Relaxed point defects in AgGaZn2S4 (I-42m)

Each is one defect in a periodic cell, named by the atoms that it adds and removes. Nearby atoms may have rearranged, and its site needn't be the most stable one. Unless it was free, the lattice is the bulk crystal's, which may come from another functional.

One S vacancy (Ag6Ga6S23Zn12, charge +2), relaxed in r2SCAN:
47
Lattice="2.7768 -8.3304 -5.3182 2.7768 8.3304 -5.3182 8.3304 -2.7768 5.3182" pbc="T T T"
Zn 5.523 -2.774 -8.074
Zn 8.637 -0.447 -7.586
Zn 5.111 3.094 -7.578
S 4.232 -4.232 -6.73
S 6.779 -1.335 -6.703
S 4.264 1.199 -6.739
Ga 5.901 -5.218 -5.695
Ag 2.829 2.774 -5.388
Ag 8.263 -2.834 -5.303
Ag 2.794 -2.716 -5.315
Ga 5.577 0.012 -5.29
Ga 11.112 0.007 -5.257
Ga 5.577 5.574 -5.274
S 9.797 -1.308 -3.958
S 6.888 1.281 -3.963
S 6.758 -4.356 -3.866
S 12.352 -4.265 -3.936
S 4.261 -1.254 -3.944
S 4.278 4.265 -3.95
Zn 8.362 -5.63 -2.661
Zn 11.029 -2.812 -2.677
Zn 5.495 -2.734 -2.669
Zn 2.747 0.025 -2.713
Zn 8.343 -0.01 -2.652
Zn 5.642 2.784 -2.72
S 4.056 -4.067 -1.355
S 9.58 -4.101 -1.388
S 1.55 -1.461 -1.36
S 7.031 -1.51 -1.413
S 4.129 1.471 -1.434
S 9.628 1.495 -1.391
S 7.042 4.082 -1.376
S 9.637 -9.563 -1.35
S 7.027 -7.067 -1.349
Ag 10.867 5.307 -0.28
Ag 5.577 -5.529 0.013
Ga 8.322 -2.774 -0.024
Ag 5.616 0.007 -0.019
Ga 8.323 2.761 -0.021
S 9.63 -1.47 1.332
S 9.602 -6.962 1.374
S 7.05 -4.041 1.371
S 4.149 -1.492 1.367
S 7.06 1.477 1.368
Zn 8.336 -0.035 2.608
Zn 8.31 -5.484 2.68
Zn 5.614 -2.786 2.684

One S vacancy (Ag6Ga6S23Zn12, charge -2), relaxed in r2SCAN:
47
Lattice="2.7768 -8.3304 -5.3182 2.7768 8.3304 -5.3182 8.3304 -2.7768 5.3182" pbc="T T T"
Zn 5.545 -2.673 -8.093
Zn 7.764 0.442 -7.89
Zn 5.925 2.239 -7.897
S 4.258 -4.151 -6.907
S 6.82 -1.369 -6.621
S 4.165 1.205 -6.585
Ga 5.235 -5.835 -5.504
Ga 5.487 -0.112 -5.278
Ag 8.264 -2.928 -5.234
Ag 3.514 -7.559 -4.833
S 12.486 -4.092 -4.104
S 6.669 -4.448 -4.009
S 9.812 -1.328 -3.965
S 6.868 1.223 -3.997
S 4.307 4.318 -3.99
S 4.209 -1.392 -3.918
Zn 5.608 2.788 -2.76
Zn 8.23 -5.586 -2.73
Zn 5.559 -2.9 -2.688
Zn 11.113 -2.834 -2.677
Zn 2.794 -0.006 -2.65
Zn 8.335 -0.04 -2.68
S 4.156 1.505 -1.553
S 7.041 -7.112 -1.399
S 4.029 -4.095 -1.384
S 9.585 -4.133 -1.42
S 7.023 -1.535 -1.405
S 9.611 1.501 -1.416
S 7.061 4.093 -1.435
S 9.727 -9.638 -1.291
S 1.452 -1.371 -1.261
Ga 8.376 -8.322 0.023
Ag 11.054 -5.701 -0.014
Ag 5.603 -5.548 -0.031
Ga 8.337 -2.804 -0.029
Ga 2.845 -2.701 -0.004
Ag 5.468 -0.017 -0.033
Ag 11.076 0.057 0.042
Ga 8.373 2.851 -0.034
S 7.033 1.536 1.285
S 7.071 -4.061 1.401
S 9.585 -1.502 1.366
S 9.699 -7.179 1.506
S 3.986 -1.379 1.463
Zn 8.288 0.062 2.632
Zn 8.447 -5.554 2.695
Zn 5.567 -2.662 2.66

One S vacancy (Ag6Ga6S23Zn12, charge +1, atomic moments summing to 0.5 μB), loosely relaxed in r2SCAN:
47
Lattice="2.7768 -8.3304 -5.3182 2.7768 8.3304 -5.3182 8.3304 -2.7768 5.3182" pbc="T T T"
Zn 5.541 -2.823 -8.014
Zn 8.621 -0.388 -7.655
Zn 5.147 3.069 -7.631
S 4.27 -4.274 -6.729
S 6.804 -1.307 -6.716
S 4.269 1.206 -6.742
Ag 2.832 -2.756 -5.375
Ag 2.83 2.772 -5.38
Ga 5.437 -5.689 -5.315
Ag 8.279 -2.817 -5.304
Ga 5.592 0.015 -5.289
S 4.286 -1.283 -3.967
S 9.82 -1.287 -3.962
S 4.291 4.274 -3.959
S 6.771 -4.343 -3.95
S 12.4 -4.264 -3.934
S 6.866 1.305 -3.936
Zn 8.317 -5.557 -2.706
Zn 5.57 -2.786 -2.708
Zn 11.043 -2.823 -2.69
Zn 2.817 0.036 -2.704
Zn 8.34 -0.001 -2.657
Zn 5.57 2.79 -2.65
S 9.647 -9.559 -1.372
S 7.034 -7.051 -1.364
S 4.059 -4.067 -1.376
S 9.591 -4.094 -1.39
S 1.554 -1.453 -1.375
S 7.041 -1.502 -1.411
S 4.071 1.498 -1.426
S 9.63 1.502 -1.387
S 7.055 4.09 -1.381
Ag 10.959 5.404 -0.213
Ag 5.585 0.054 -0.08
Ga 8.35 -8.314 0.033
Ag 5.567 -5.531 0.016
Ga 2.802 -2.756 0.026
Ga 8.356 -2.744 -0.026
Ga 8.33 2.782 -0.01
S 4.162 -1.487 1.345
S 9.603 -6.946 1.363
S 7.064 -4.031 1.355
S 9.637 -1.461 1.354
S 7.041 1.504 1.35
Zn 8.357 0.044 2.618
Zn 8.309 -5.477 2.681
Zn 5.615 -2.786 2.675

One S vacancy (Ag6Ga6S23Zn12, charge -1, atomic moments summing to 0.6 μB), loosely relaxed in r2SCAN:
47
Lattice="2.7768 -8.3304 -5.3182 2.7768 8.3304 -5.3182 8.3304 -2.7768 5.3182" pbc="T T T"
Zn 5.516 -2.726 -8.054
Zn 8.071 0.075 -8.067
Zn 5.613 2.503 -8.069
S 4.264 -4.222 -6.811
S 6.811 -1.342 -6.658
S 4.198 1.239 -6.643
Ga 5.326 -5.781 -5.384
Ag 8.272 -2.868 -5.267
Ga 5.513 -0.052 -5.3
Ag 3.566 -7.539 -4.654
S 12.487 -4.139 -4.074
S 6.715 -4.405 -3.997
S 9.807 -1.308 -3.963
S 6.853 1.263 -3.981
S 4.288 4.29 -3.967
S 4.23 -1.348 -3.935
Zn 8.271 -5.584 -2.724
Zn 5.546 -2.872 -2.689
Zn 11.122 -2.829 -2.7
Zn 2.785 -0.011 -2.651
Zn 8.33 -0.014 -2.678
Zn 5.581 2.783 -2.705
S 7.005 -7.112 -1.451
S 4.114 1.489 -1.477
S 3.996 -4.126 -1.444
S 9.591 -4.108 -1.43
S 7.023 -1.529 -1.414
S 9.617 1.491 -1.398
S 7.055 4.08 -1.401
S 9.758 -9.659 -1.244
S 1.438 -1.347 -1.237
Ag 5.574 -5.549 -0.064
Ga 8.333 -8.337 -0.019
Ag 11.073 -5.628 -0.034
Ga 2.795 -2.755 -0.032
Ga 8.33 -2.8 -0.034
Ag 5.522 -0.014 -0.025
Ag 11.081 0.018 0.036
Ga 8.374 2.824 -0.014
S 7.056 1.509 1.325
S 9.614 -7.085 1.433
S 7.038 -4.06 1.376
S 4.037 -1.46 1.415
S 9.587 -1.514 1.367
Zn 8.372 -5.499 2.72
Zn 5.605 -2.713 2.715
Zn 8.308 0.022 2.654

One Zn vacancy (Ag6Ga6S24Zn11, charge -2), relaxed in r2SCAN:
47
Lattice="2.7768 -8.3304 -5.3182 2.7768 8.3304 -5.3182 8.3304 -2.7768 5.3182" pbc="T T T"
Zn 5.57 -2.785 -7.993
S 4.321 1.286 -6.755
S 4.288 -4.278 -6.7
S 6.839 -1.299 -6.706
Ga 5.488 0.01 -5.371
Ag 2.849 2.723 -5.378
Ag 2.815 -8.264 -5.253
Ga 5.539 -5.615 -5.279
Ag 8.333 -2.769 -5.322
S 6.84 1.263 -3.962
S 4.288 4.277 -3.966
S 4.264 -6.78 -3.898
S 6.856 -4.262 -3.946
S 12.384 -4.267 -3.936
S 4.28 -1.306 -3.94
S 9.825 -1.296 -3.944
Zn 5.5 -8.282 -2.72
Zn 2.783 -0.032 -2.663
Zn 8.338 -0.008 -2.681
Zn 5.567 2.769 -2.7
Zn 8.293 -5.554 -2.633
Zn 5.513 -2.826 -2.597
Zn 11.143 -2.742 -2.577
S 9.598 -9.599 -1.362
S 7.011 -7.049 -1.376
S 4.011 -4.07 -1.435
S 9.618 -4.081 -1.364
S 1.468 -1.473 -1.368
S 7.053 -1.495 -1.383
S 4.078 1.494 -1.408
S 9.615 1.484 -1.38
S 7.049 4.052 -1.387
Ga 2.843 -2.791 -0.06
Ga 8.343 -8.251 0.048
Ag 5.497 -5.488 -0.047
Ga 8.34 -2.775 0.004
Ag 5.546 -0.006 0
Ga 8.345 2.773 -0.001
Ag 11.067 -5.627 0.071
S 9.609 -7.086 1.446
S 7.032 -4.035 1.384
S 4.051 -1.477 1.394
S 9.622 -1.478 1.385
S 7.039 1.503 1.385
Zn 8.365 -5.576 2.596
Zn 5.546 -2.743 2.663
Zn 8.325 0.001 2.687

One Zn vacancy (Ag6Ga6S24Zn11, charge -1, atomic moments summing to 0.7 μB), relaxed in r2SCAN:
47
Lattice="2.7768 -8.3304 -5.3182 2.7768 8.3304 -5.3182 8.3304 -2.7768 5.3182" pbc="T T T"
Zn 5.566 -2.791 -7.992
S 4.336 1.297 -6.778
S 4.285 -4.276 -6.691
S 6.835 -1.299 -6.708
Ga 5.49 0.015 -5.37
Ag 2.857 2.707 -5.394
Ag 2.813 -8.3 -5.286
Ga 5.555 -5.607 -5.289
Ag 8.313 -2.775 -5.325
S 4.271 -1.304 -3.95
S 6.835 1.274 -3.965
S 4.284 4.273 -3.968
S 4.273 -6.835 -3.947
S 6.849 -4.268 -3.927
S 12.386 -4.267 -3.935
S 9.817 -1.302 -3.938
Zn 5.509 -8.299 -2.702
Zn 2.798 -0.01 -2.671
Zn 8.335 -0.001 -2.68
Zn 5.563 2.775 -2.691
Zn 8.301 -5.566 -2.632
Zn 5.516 -2.805 -2.601
Zn 11.143 -2.744 -2.571
S 9.604 -9.593 -1.353
S 7.006 -7.043 -1.362
S 3.999 -4.059 -1.445
S 9.613 -4.079 -1.361
S 1.496 -1.472 -1.361
S 7.061 -1.498 -1.387
S 4.088 1.49 -1.402
S 9.615 1.48 -1.369
S 7.044 4.06 -1.384
Ag 5.473 -5.485 -0.064
Ag 11.05 -5.609 0.036
Ga 2.85 -2.79 -0.02
Ga 8.34 -2.771 0.016
Ag 5.558 -0.014 -0.014
Ga 8.332 2.774 0.006
Ga 8.339 -8.265 0.064
S 9.612 -7.043 1.436
S 7.02 -4.048 1.376
S 4.069 -1.471 1.403
S 9.627 -1.475 1.385
S 7.036 1.496 1.387
Zn 8.342 -5.566 2.636
Zn 5.551 -2.745 2.678
Zn 8.33 0.006 2.684

One Ga vacancy (Ag6Ga5S24Zn12, charge -3), loosely relaxed in r2SCAN:
47
Lattice="2.7768 -8.3304 -5.3182 2.7768 8.3304 -5.3182 8.3304 -2.7768 5.3182" pbc="T T T"
Ag 5.533 0.013 -10.589
Zn 8.252 -0.105 -7.966
Zn 5.679 -2.716 -7.941
Zn 5.446 2.712 -7.947
S 4.266 -4.242 -6.71
S 6.775 -1.206 -6.713
S 4.33 1.225 -6.71
Ag 8.221 -2.694 -5.424
Ag 2.856 2.662 -5.399
Ga 5.556 -5.529 -5.324
Ga 5.559 5.481 -5.322
Ag 2.87 -2.67 -5.226
Ag 8.268 2.679 -5.2
S 4.281 -6.809 -3.96
S 9.791 -1.265 -3.98
S 12.374 -4.271 -3.912
S 6.835 -4.244 -3.929
S 4.341 -1.212 -3.936
S 6.78 1.202 -3.944
S 4.277 4.221 -3.941
Zn 8.327 -5.528 -2.664
Zn 5.428 -2.721 -2.696
Zn 2.861 -0.115 -2.683
Zn 8.278 0.095 -2.715
Zn 5.668 2.7 -2.718
Zn 8.33 5.542 -2.668
Zn 11.156 -2.639 -2.623
Zn 11.105 2.763 -2.647
S 9.604 -9.605 -1.381
S 7.023 -7.042 -1.432
S 4.06 -4.123 -1.379
S 9.629 -4.054 -1.392
S 7.066 -1.516 -1.386
S 4.05 1.518 -1.381
S 1.469 -1.514 -1.335
S 9.642 1.479 -1.337
S 7.048 4.089 -1.35
Ag 5.572 0.015 -0.053
Ga 8.29 -8.297 -0.013
Ga 8.354 -2.765 -0.005
Ga 8.361 2.805 0
S 9.608 -7.003 1.329
S 4.092 -1.513 1.333
S 7.054 -4.069 1.367
S 9.628 -1.511 1.418
S 7.057 1.497 1.37
Zn 8.359 0.002 2.67

One Ga vacancy (Ag6Ga5S24Zn12, charge -2, atomic moments summing to 0.7 μB), relaxed in r2SCAN:
47
Lattice="2.7768 -8.3304 -5.3182 2.7768 8.3304 -5.3182 8.3304 -2.7768 5.3182" pbc="T T T"
Ag 5.537 0.017 -10.604
Zn 5.644 -2.733 -7.968
Zn 8.255 -0.069 -7.988
Zn 5.486 2.728 -7.97
S 4.268 -4.236 -6.706
S 6.736 -1.18 -6.74
S 4.353 1.198 -6.748
Ag 8.214 -2.662 -5.427
Ag 2.883 2.632 -5.387
Ga 5.566 -5.517 -5.325
Ga 5.56 5.494 -5.324
Ag 2.869 -2.658 -5.232
Ag 8.253 2.673 -5.208
S 4.281 -6.803 -3.969
S 9.785 -1.253 -3.977
S 12.38 -4.272 -3.93
S 6.84 -4.225 -3.932
S 4.343 -1.211 -3.919
S 6.769 1.194 -3.927
S 4.279 4.222 -3.943
Zn 8.324 -5.528 -2.666
Zn 5.451 -2.715 -2.674
Zn 11.143 -2.677 -2.664
Zn 2.861 -0.098 -2.66
Zn 8.261 0.073 -2.687
Zn 5.649 2.697 -2.693
Zn 11.108 2.77 -2.645
S 9.61 -9.603 -1.385
S 7.02 -7.042 -1.423
S 4.064 -4.119 -1.375
S 9.638 -4.054 -1.397
S 7.064 -1.522 -1.365
S 4.052 1.516 -1.369
S 1.473 -1.509 -1.338
S 9.654 1.457 -1.338
S 7.036 4.091 -1.348
Ga 8.305 -8.297 -0.017
Ga 8.357 -2.778 0.004
Ag 5.562 0 -0.04
Ga 8.35 2.788 0.001
S 9.624 -7.006 1.343
S 7.046 -4.077 1.37
S 4.077 -1.51 1.353
S 9.637 -1.515 1.416
S 7.05 1.492 1.372
Zn 5.557 -2.786 2.653
Zn 8.36 0.005 2.668

One interstitial S atom (Ag6Ga6S25Zn12, charge -2), relaxed in r2SCAN:
49
Lattice="2.7768 -8.3304 -5.3182 2.7768 8.3304 -5.3182 8.3304 -2.7768 5.3182" pbc="T T T"
Zn 5.368 -2.784 -7.963
Zn 8.355 -0.092 -7.918
S 6.772 -1.339 -6.704
S 4.272 1.286 -6.726
S 4.161 -4.18 -6.25
Ag 8.311 -2.857 -5.428
Ga 5.51 -0.013 -5.336
Ag 8.231 2.767 -5.301
Ga 5.552 -5.534 -5.207
S 9.734 -1.284 -4.042
S 6.777 1.245 -3.967
S 4.331 -6.899 -3.855
S 9.553 -6.755 -3.926
S 6.853 -4.216 -3.885
S 12.325 -3.932 -3.928
S 4.26 -1.249 -3.902
S 4.578 4.293 -3.843
Zn 8.285 -0.032 -2.759
Zn 2.829 -5.573 -2.657
Zn 5.576 -2.722 -2.681
Zn 10.981 -2.658 -2.67
Zn 8.215 -5.543 -2.595
Zn 2.746 -0.049 -2.592
Zn 5.684 2.783 -2.58
Zn 8.355 5.527 -2.593
S 9.472 1.584 -1.739
S 9.662 -9.547 -1.432
S 4.107 -4.033 -1.435
S 9.552 -4.033 -1.405
S 7.039 -1.465 -1.374
S 3.984 1.572 -1.404
S 6.984 -7.066 -1.302
S 1.505 -1.564 -1.31
S 7.146 4.023 -1.283
Ag 11.15 -0.011 -0.287
Ag 0.056 0.079 -0.056
Ag 5.501 0.069 -0.101
Ga 8.349 -8.355 -0.015
Ga 8.285 -2.806 0.022
Ga 2.896 -2.792 0.058
Ag 10.897 -5.371 0.161
Ga 8.476 2.686 0.181
S 6.973 -4.093 1.338
S 9.898 1.3 1.291
S 9.61 -7.11 1.419
S 4.172 -1.444 1.396
S 9.561 -1.732 1.456
Zn 8.344 -5.533 2.616
Zn 8.396 0.213 2.646

One interstitial S atom (Ag6Ga6S25Zn12, charge -1, atomic moments summing to 0.8 μB), relaxed in r2SCAN:
49
Lattice="2.7768 -8.3304 -5.3182 2.7768 8.3304 -5.3182 8.3304 -2.7768 5.3182" pbc="T T T"
Zn 5.392 -2.732 -7.948
Zn 8.346 -0.068 -7.932
S 6.787 -1.327 -6.702
S 4.263 1.315 -6.693
S 4.134 -4.169 -6.312
Ag 8.335 -2.854 -5.421
Ag 2.846 2.794 -5.434
Ga 5.53 -0.004 -5.325
Ag 8.262 2.777 -5.306
Ga 5.538 -5.525 -5.24
S 9.746 -1.282 -4.03
S 6.815 1.254 -3.957
S 4.317 -6.886 -3.88
S 6.843 -4.211 -3.919
S 12.314 -3.949 -3.905
S 4.267 -1.246 -3.912
S 4.539 4.256 -3.906
Zn 2.825 -5.57 -2.663
Zn 5.58 -2.722 -2.688
Zn 8.297 -0.041 -2.737
Zn 8.213 -5.523 -2.618
Zn 10.985 -2.643 -2.643
Zn 2.751 -0.039 -2.614
Zn 5.667 2.76 -2.596
Zn 8.337 5.532 -2.613
S 9.554 1.507 -1.622
S 9.647 -9.582 -1.42
S 4.119 -4.044 -1.445
S 9.555 -4.037 -1.411
S 7.035 -1.471 -1.366
S 3.983 1.567 -1.412
S 6.996 -7.059 -1.329
S 1.503 -1.553 -1.336
S 7.141 4.006 -1.317
Ag 5.488 0.056 -0.09
Ga 8.34 -8.349 -0.02
Ga 2.897 -2.792 0.012
Ga 8.284 -2.819 0.01
Ag 0.05 0.049 -0.039
Ag 10.908 -5.372 0.161
Ga 8.434 2.716 0.18
S 9.868 1.318 1.346
S 9.612 -7.107 1.409
S 6.993 -4.094 1.366
S 9.592 -1.683 1.399
S 4.137 -1.46 1.392
S 6.786 1.568 1.387
Zn 8.348 -5.551 2.617
Zn 8.325 0.156 2.659

One interstitial Zn atom (Ag6Ga6S24Zn13, charge +2), relaxed in r2SCAN:
49
Lattice="2.7768 -8.3304 -5.3182 2.7768 8.3304 -5.3182 8.3304 -2.7768 5.3182" pbc="T T T"
Zn 5.559 -2.78 -8.011
Zn 8.123 -0.012 -7.982
Zn 5.553 2.772 -7.978
S 4.306 -4.218 -6.656
S 6.799 -1.321 -6.677
S 4.27 1.297 -6.714
Ga 5.589 -5.534 -5.318
Ag 2.793 -2.774 -5.285
Ag 8.318 -2.762 -5.311
Ga 5.531 0.01 -5.329
Ag 2.81 2.787 -5.314
Ag 8.265 2.836 -5.265
Ga 11.1 -0.007 -5.196
Ag 2.812 8.243 -5.246
S 4.242 -6.813 -3.992
S 6.855 1.274 -3.964
S 4.297 4.293 -3.962
S 12.356 -4.283 -3.941
S 6.842 -4.246 -3.923
S 4.273 -1.269 -3.942
S 9.795 -1.304 -3.924
Zn 8.325 -8.342 -2.903
Zn 5.55 -2.746 -2.675
Zn 2.785 -0.002 -2.688
Zn 8.325 0.015 -2.663
Zn 5.551 2.748 -2.714
Zn 8.3 5.358 -2.667
Zn 8.357 -5.364 -2.617
Zn 11.115 -2.759 -2.647
S 9.587 -9.615 -1.402
S 7.052 -7.074 -1.408
S 4.08 -4.064 -1.42
S 1.483 -1.473 -1.411
S 7.059 -1.495 -1.392
S 4.045 1.51 -1.413
S 9.633 1.48 -1.391
S 6.98 4.024 -1.358
S 9.667 -4.025 -1.322
Ag 5.544 0.012 -0.17
Ga 2.739 -2.819 -0.107
Ga 8.368 2.792 -0.073
Ga 8.34 -2.747 0.006
S 9.635 -7.032 1.388
S 7.067 -4.082 1.351
S 4.026 -1.519 1.416
S 9.637 -1.474 1.373
S 7.074 1.521 1.451
Zn 8.34 -5.558 2.654
Zn 8.52 0.021 2.697

One interstitial Zn atom (Ag6Ga6S24Zn13, charge +1, atomic moments summing to 0.7 μB), relaxed in r2SCAN:
49
Lattice="2.7768 -8.3304 -5.3182 2.7768 8.3304 -5.3182 8.3304 -2.7768 5.3182" pbc="T T T"
Zn 5.557 -2.778 -7.996
Zn 8.215 -0.035 -7.969
Zn 5.562 2.751 -7.982
S 4.296 -4.239 -6.655
S 6.825 -1.319 -6.667
S 4.272 1.296 -6.694
Ga 5.454 5.465 -5.401
Ga 5.589 -5.549 -5.309
Ag 2.791 -2.768 -5.297
Ag 8.34 -2.788 -5.306
Ga 5.544 0.005 -5.321
Ag 8.253 2.836 -5.269
Ga 11.11 -0.019 -5.186
S 4.209 4.223 -3.956
S 4.289 -6.828 -3.946
S 6.849 -4.261 -3.918
S 12.439 -4.218 -3.929
S 4.267 -1.269 -3.939
S 9.802 -1.312 -3.902
S 6.833 1.284 -3.941
Zn 8.322 -8.336 -2.904
Zn 5.542 -2.761 -2.675
Zn 2.776 0.002 -2.677
Zn 8.321 0.021 -2.663
Zn 5.547 2.781 -2.689
Zn 8.29 5.45 -2.696
Zn 8.377 -5.436 -2.643
Zn 11.135 -2.773 -2.641
S 4.057 -4.074 -1.428
S 1.468 -1.493 -1.438
S 7.052 -1.496 -1.406
S 4.048 1.507 -1.409
S 9.632 1.503 -1.427
S 7.019 4.061 -1.388
S 9.624 -9.635 -1.328
S 7.036 -7.041 -1.312
S 9.65 -4.035 -1.337
Ag 5.548 0.01 -0.167
Ga 8.42 2.852 -0.057
Ga 8.326 -2.747 -0.001
Ag 0.093 -0.041 0.036
Ag 11.066 -0.009 -0.034
S 7.043 -4.056 1.347
S 3.965 -1.564 1.345
S 9.646 -7.039 1.394
S 9.611 -1.48 1.383
S 7.121 1.564 1.372
Zn 8.324 -5.551 2.625
Zn 8.45 0.039 2.679

One interstitial Ga atom (Ag6Ga7S24Zn12, charge +3), loosely relaxed in r2SCAN:
49
Lattice="2.7768 -8.3304 -5.3182 2.7768 8.3304 -5.3182 8.3304 -2.7768 5.3182" pbc="T T T"
Zn 5.573 -2.791 -8.028
Zn 8.05 -0.017 -8
Zn 5.563 2.744 -7.993
S 4.335 -4.212 -6.651
S 6.802 -1.349 -6.677
S 4.286 1.284 -6.723
Ga 5.614 -5.542 -5.335
Ag 2.814 -2.789 -5.279
Ag 8.329 -2.789 -5.329
Ga 5.535 -0.01 -5.336
Ag 2.847 2.78 -5.309
Ga 11.101 -0.035 -5.17
Ag 8.242 2.845 -5.243
Ag 2.811 8.189 -5.219
S 4.233 -6.824 -4.037
S 6.88 1.243 -3.982
S 4.335 4.295 -3.966
S 12.336 -4.324 -3.949
S 6.843 -4.248 -3.933
S 4.278 -1.277 -3.943
S 9.798 -1.345 -3.934
Ga 8.33 -8.355 -2.941
Zn 5.559 -2.741 -2.689
Zn 2.795 -0.018 -2.694
Zn 8.336 -0.021 -2.674
Zn 5.568 2.707 -2.739
Zn 11.121 2.732 -2.675
Zn 8.304 5.252 -2.706
Zn 8.381 -5.282 -2.628
Zn 11.133 -2.768 -2.646
S 9.567 -9.611 -1.469
S 7.089 -7.108 -1.472
S 4.098 -4.084 -1.448
S 1.473 -1.484 -1.426
S 7.066 -1.509 -1.387
S 9.648 1.435 -1.401
S 4.062 1.489 -1.419
S 6.974 3.985 -1.365
S 9.703 -4.026 -1.306
Ga 2.725 -2.859 -0.17
Ag 5.574 0.019 -0.19
Ga 8.394 2.769 -0.121
Ga 8.364 -2.749 0.001
S 7.097 -4.12 1.323
S 9.648 -7.054 1.371
S 9.666 -1.485 1.361
S 4.048 -1.527 1.458
S 7.082 1.5 1.507
Zn 8.607 0 2.708

One interstitial Ga atom (Ag6Ga7S24Zn12, charge +1), loosely relaxed in r2SCAN:
49
Lattice="2.7768 -8.3304 -5.3182 2.7768 8.3304 -5.3182 8.3304 -2.7768 5.3182" pbc="T T T"
Ag 5.569 -0.009 -10.588
Zn 5.549 -2.742 -7.976
Zn 8.301 0.026 -7.933
Zn 5.539 2.769 -7.941
S 6.828 -1.277 -6.685
S 4.247 1.288 -6.683
S 4.264 -4.179 -6.618
Ga 5.514 -5.517 -5.256
Ag 8.289 -2.735 -5.277
Ga 5.541 0.011 -5.322
Ga 11.104 0.029 -5.258
Ag 2.776 2.792 -5.315
Ag 8.325 2.783 -5.313
Ga 5.543 5.555 -5.32
S 4.252 -6.828 -3.909
S 6.848 -4.279 -3.918
S 12.375 -4.253 -3.92
S 4.273 -1.285 -3.941
S 9.821 -1.279 -3.936
S 6.813 1.313 -3.942
S 4.242 4.304 -3.944
Zn 5.506 -2.819 -2.701
Zn 2.774 -0.072 -2.663
Zn 8.356 0.056 -2.727
Zn 5.522 2.807 -2.706
Zn 8.292 -5.549 -2.603
Zn 11.097 -2.761 -2.642
Zn 11.134 2.732 -2.597
Zn 8.267 5.38 -2.535
S 7.099 -1.537 -1.53
S 3.908 1.616 -1.482
S 4.056 -4.061 -1.364
S 9.602 -4.057 -1.374
S 1.482 -1.487 -1.353
S 9.596 1.481 -1.356
S 9.602 -9.628 -1.292
S 7.036 -7.055 -1.348
S 6.956 4.013 -1.298
Ag 5.567 0.198 -0.598
Ag 11.041 -5.504 0.05
Ga 8.344 -2.799 0.029
Ga 8.345 2.773 0.025
Ga 6.609 -1.093 1.296
S 9.631 -7.038 1.42
S 7.06 -4.138 1.424
S 4.021 -1.49 1.429
S 9.681 -1.513 1.397
S 7.037 1.518 1.426
Zn 8.487 0.011 2.792

One interstitial Ga atom (Ag6Ga7S24Zn12, charge +2, atomic moments summing to 0.8 μB), loosely relaxed in r2SCAN:
49
Lattice="2.7768 -8.3304 -5.3182 2.7768 8.3304 -5.3182 8.3304 -2.7768 5.3182" pbc="T T T"
Zn 5.57 -2.791 -8.017
Zn 8.13 -0.052 -7.993
Zn 5.566 2.735 -7.99
S 6.816 -1.346 -6.667
S 4.29 1.275 -6.711
S 4.327 -4.228 -6.649
Ga 5.454 5.431 -5.43
Ga 5.608 -5.552 -5.32
Ag 2.807 -2.787 -5.287
Ag 8.346 -2.792 -5.313
Ga 5.544 -0.012 -5.323
Ag 8.271 2.81 -5.288
Ga 11.112 -0.036 -5.177
S 4.273 -6.834 -3.988
S 12.431 -4.238 -3.958
S 6.863 1.261 -3.964
S 4.237 4.213 -3.968
S 6.854 -4.259 -3.927
S 4.279 -1.288 -3.938
S 9.804 -1.328 -3.912
Ga 8.33 -8.342 -2.984
Zn 8.403 -5.357 -2.651
Zn 5.551 -2.767 -2.675
Zn 2.796 -0.028 -2.678
Zn 8.33 0.004 -2.664
Zn 5.557 2.737 -2.717
Zn 8.269 5.326 -2.726
Zn 11.145 -2.776 -2.649
S 9.585 -9.636 -1.405
S 7.069 -7.083 -1.386
S 4.07 -4.091 -1.434
S 1.478 -1.513 -1.435
S 7.072 -1.518 -1.399
S 4.06 1.491 -1.411
S 9.649 1.474 -1.416
S 7 4.009 -1.369
S 9.689 -4.035 -1.322
Ag 5.573 0.002 -0.21
Ga 8.444 2.833 -0.083
Ga 8.353 -2.76 0.004
Ag 0.076 -0.048 0.01
Ag 11.099 -0.043 -0.037
S 7.066 -4.1 1.325
S 9.657 -7.054 1.38
S 3.945 -1.614 1.378
S 9.643 -1.504 1.386
S 7.187 1.587 1.437
Zn 8.342 -5.58 2.621
Zn 8.551 0.016 2.694

S in place of one Ag atom (Ag5Ga6S25Zn12, charge +3), loosely relaxed in r2SCAN:
48
Lattice="2.7768 -8.3304 -5.3182 2.7768 8.3304 -5.3182 8.3304 -2.7768 5.3182" pbc="T T T"
Zn 5.588 -2.736 -8.088
Zn 5.388 2.868 -7.845
Zn 8.569 -0.374 -7.686
S 4.274 -4.165 -6.77
S 6.796 -1.312 -6.706
S 4.225 1.254 -6.693
Ga 5.59 -5.471 -5.506
Ag 8.23 -2.813 -5.282
Ga 5.544 0 -5.31
Ga 5.607 5.514 -5.299
Ag 8.377 2.744 -5.246
Ga 11.042 0.093 -5.128
S 3.979 -6.722 -4.171
S 12.333 -4.288 -3.954
S 4.279 -1.323 -3.969
S 6.843 1.278 -3.954
S 4.277 4.252 -3.97
S 6.76 -4.375 -3.921
S 9.785 -1.322 -3.933
Zn 8.343 -5.579 -2.684
Zn 5.535 -2.807 -2.671
Zn 11.064 -2.819 -2.651
Zn 2.802 -0.052 -2.69
Zn 5.557 2.773 -2.695
Zn 8.281 5.33 -2.74
Zn 8.309 -0.009 -2.646
Zn 11.11 2.821 -2.547
S 7.068 -7.094 -1.365
S 9.581 -4.097 -1.386
S 7.012 -1.508 -1.404
S 4.07 1.468 -1.42
S 9.617 1.466 -1.375
S 9.743 -9.485 -1.251
S 4.099 -4.134 -1.345
S 1.58 -1.512 -1.342
S 6.985 4.061 -1.349
S 11.075 -10.572 -0.057
Ga 8.315 2.761 -0.054
Ag 11.09 -5.543 -0.021
Ga 8.321 -2.762 -0.042
Ag 5.566 0.017 -0.043
Ag 11.096 -0.029 0.004
S 9.606 -6.942 1.434
S 7.104 -4.084 1.383
S 4.187 -1.526 1.38
S 9.63 -1.523 1.365
S 7.041 1.474 1.354
Zn 8.474 0.088 2.528
